Relaxed point defects in TaNbC2 (R-3m)

Each is one defect in a periodic cell, named by the atoms that it adds and removes. Nearby atoms may have rearranged, and its site needn't be the most stable one. Unless it was free, the lattice is the bulk crystal's, which may come from another functional.

W in place of one Ta atom (C30Nb15Ta14W), relaxed in r2SCAN:
60
Lattice="-4.743 -8.215 0 4.743 -6.3895 -5.167 7.9049 0.9128 5.167" pbc="T T T"
Ta 1.571 -11.87 -5.162
C 1.575 -13.696 -3.905
C 3.158 -10.952 -3.903
C 4.741 -8.207 -3.905
Nb 3.167 -12.775 -2.578
Nb 1.582 -10.039 -2.579
Nb 4.741 -10.044 -2.583
Nb 0 -7.302 -2.584
Nb 3.168 -7.299 -2.598
Nb 6.312 -7.298 -2.594
Nb 1.575 -4.56 -2.577
Nb 4.743 -4.573 -2.596
C 1.578 -11.868 -1.271
C 4.742 -11.866 -1.274
C -3.168 -9.125 -1.262
C -0.002 -9.125 -1.266
C 3.163 -9.125 -1.27
C 6.324 -9.126 -1.267
C -1.586 -6.392 -1.264
C 1.585 -6.391 -1.269
C 4.743 -6.389 -1.273
C 7.905 -6.391 -1.268
C 3.162 -3.652 -1.268
C 0.006 -3.649 -1.268
Ta 3.161 -10.954 0.006
Ta 6.324 -10.966 -0.008
Ta -1.59 -8.219 0
Ta 1.58 -8.215 0.001
Ta 4.742 -8.215 0
Ta 7.907 -8.214 0.002
Ta -0.002 -5.478 -0.002
Ta 3.163 -5.477 0
Ta 6.325 -5.476 -0.001
Ta 9.495 -5.472 0
Ta -1.571 -2.735 -0.005
Ta 1.581 -2.726 0.008
Ta 4.744 -2.738 -0.006
W 0 0 0
C 4.743 -10.039 1.268
C 7.899 -10.043 1.268
C 0 -7.301 1.268
C 3.162 -7.303 1.273
C 6.32 -7.301 1.269
C 9.491 -7.3 1.264
C 1.581 -4.566 1.267
C 4.742 -4.567 1.27
C 7.907 -4.566 1.266
C 11.073 -4.567 1.262
C 3.162 -1.826 1.274
C 6.327 -1.824 1.271
Nb 3.162 -9.119 2.596
Nb 6.33 -9.132 2.577
Nb 1.593 -6.393 2.594
Nb 4.737 -6.393 2.598
Nb 6.323 -3.653 2.579
Nb 3.163 -3.648 2.583
Nb 4.738 -0.917 2.578
C 3.164 -5.485 3.905
C 4.746 -2.74 3.903
C 6.33 0.004 3.905

W in place of one Nb atom (C30Nb14Ta15W), relaxed in r2SCAN:
60
Lattice="-4.743 -8.215 0 4.743 -6.3895 -5.167 7.9049 0.9128 5.167" pbc="T T T"
C 1.584 -13.689 -3.904
C 3.163 -10.952 -3.9
C 4.746 -8.21 -3.901
Nb 3.163 -12.779 -2.583
Nb -1.576 -10.029 -2.576
Nb 1.586 -10.039 -2.583
Nb 4.746 -10.038 -2.58
Nb -0.004 -7.303 -2.579
Nb 3.169 -7.298 -2.582
Nb 6.326 -7.296 -2.582
Nb 1.584 -4.563 -2.583
Nb 4.749 -4.566 -2.582
C 1.586 -11.866 -1.264
C 4.749 -11.865 -1.268
C -3.157 -9.107 -1.28
C 0.007 -9.127 -1.258
C 3.169 -9.125 -1.264
C 6.328 -9.126 -1.267
C -1.593 -6.396 -1.28
C 1.585 -6.387 -1.266
C 4.748 -6.388 -1.26
C 7.907 -6.386 -1.265
C 0.001 -3.648 -1.271
C 3.167 -3.649 -1.267
Ta 3.167 -10.953 0
Ta 6.328 -10.95 0.006
Ta -1.581 -8.211 -0.001
Ta 1.584 -8.213 0
Ta 4.747 -8.21 0.004
Ta 7.909 -8.213 -0.002
Ta -3.157 -5.478 -0.003
Ta 0.004 -5.474 0.002
Ta 3.171 -5.477 0.004
Ta 6.326 -5.475 0.008
Ta 9.491 -5.474 0.001
Ta -1.576 -2.735 0.003
Ta 1.584 -2.735 0.001
Ta 4.748 -2.737 0.002
C 4.753 -10.036 1.268
C 7.909 -10.038 1.27
C 0.004 -7.3 1.269
C 3.183 -7.29 1.284
C 6.313 -7.292 1.284
C 9.488 -7.299 1.271
C 1.583 -4.56 1.261
C 4.746 -4.581 1.284
C 7.904 -4.564 1.273
C 11.073 -4.563 1.267
C 3.165 -1.823 1.27
C 6.331 -1.824 1.274
Nb 3.176 -9.119 2.581
Nb 1.591 -6.383 2.583
W 4.749 -6.387 2.585
Nb 3.165 -3.658 2.58
Nb 6.317 -3.654 2.589
Nb 4.749 -0.909 2.586
C 3.182 -5.483 3.885
C 4.741 -2.737 3.903
C 6.333 0.005 3.897
Ta 3.168 -7.298 5.162

W in place of one C atom (C29Nb15Ta15W), relaxed in r2SCAN:
60
Lattice="-4.743 -8.215 0 4.743 -6.3895 -5.167 7.9049 0.9128 5.167" pbc="T T T"
Ta 1.594 -11.859 -5.156
Ta 3.164 -9.139 -5.141
C 3.154 -10.949 -3.881
C 1.532 -13.728 -3.786
C 4.743 -8.153 -3.784
C 3.219 -5.509 -3.766
Nb 3.191 -12.751 -2.585
Nb 4.725 -10.062 -2.581
Nb 1.589 -10.043 -2.581
Nb 1.578 -4.553 -2.572
Nb -0.016 -12.282 -2.504
Nb 6.763 -7.567 -2.514
Nb 2.71 -7.53 -2.487
W 4.746 -6.394 -2.349
C 6.357 -9.203 -1.254
C 7.979 -6.38 -1.256
C 4.758 -11.875 -1.244
C 1.626 -11.826 -1.228
C 3.133 -9.175 -1.214
C -3.166 -9.111 -1.238
C -0.019 -9.107 -1.245
C -1.611 -6.395 -1.233
C 1.487 -6.384 -1.222
C -0.004 -3.643 -1.242
C 3.122 -3.582 -1.233
Ta 3.169 -10.953 -0.003
Ta 6.313 -10.941 -0.009
Ta -1.589 -8.211 0.007
Ta 4.735 -8.231 0.006
Ta 7.918 -8.222 0.033
Ta 0.004 -5.47 0.023
Ta 3.154 -5.475 0.007
Ta 6.334 -5.465 -0.012
Ta 9.466 -5.473 0
Ta 1.592 -2.757 0.002
Ta 4.762 -2.722 0.041
Ta 1.563 -8.218 0.069
C 7.879 -9.939 1.187
C 6.285 -7.285 1.232
C 9.387 -7.331 1.188
C 4.764 -4.59 1.249
C 3.276 -1.88 1.204
C 4.742 -10.032 1.273
C -0.008 -7.301 1.296
C 3.165 -7.298 1.265
C 1.591 -4.573 1.268
C 7.905 -4.571 1.275
C 6.358 -1.84 1.296
Nb 3.185 -9.122 2.613
Nb 6.26 -9.035 2.594
Nb 1.582 -6.386 2.607
Nb 4.723 -6.391 2.566
Nb 7.779 -6.391 2.587
Nb 3.215 -3.764 2.586
Nb 6.334 -3.668 2.597
Nb 4.862 -0.895 2.616
C 3.175 -5.492 3.925
C 4.774 -2.755 3.896
C 6.341 0 3.929
Ta 3.155 -7.306 5.13
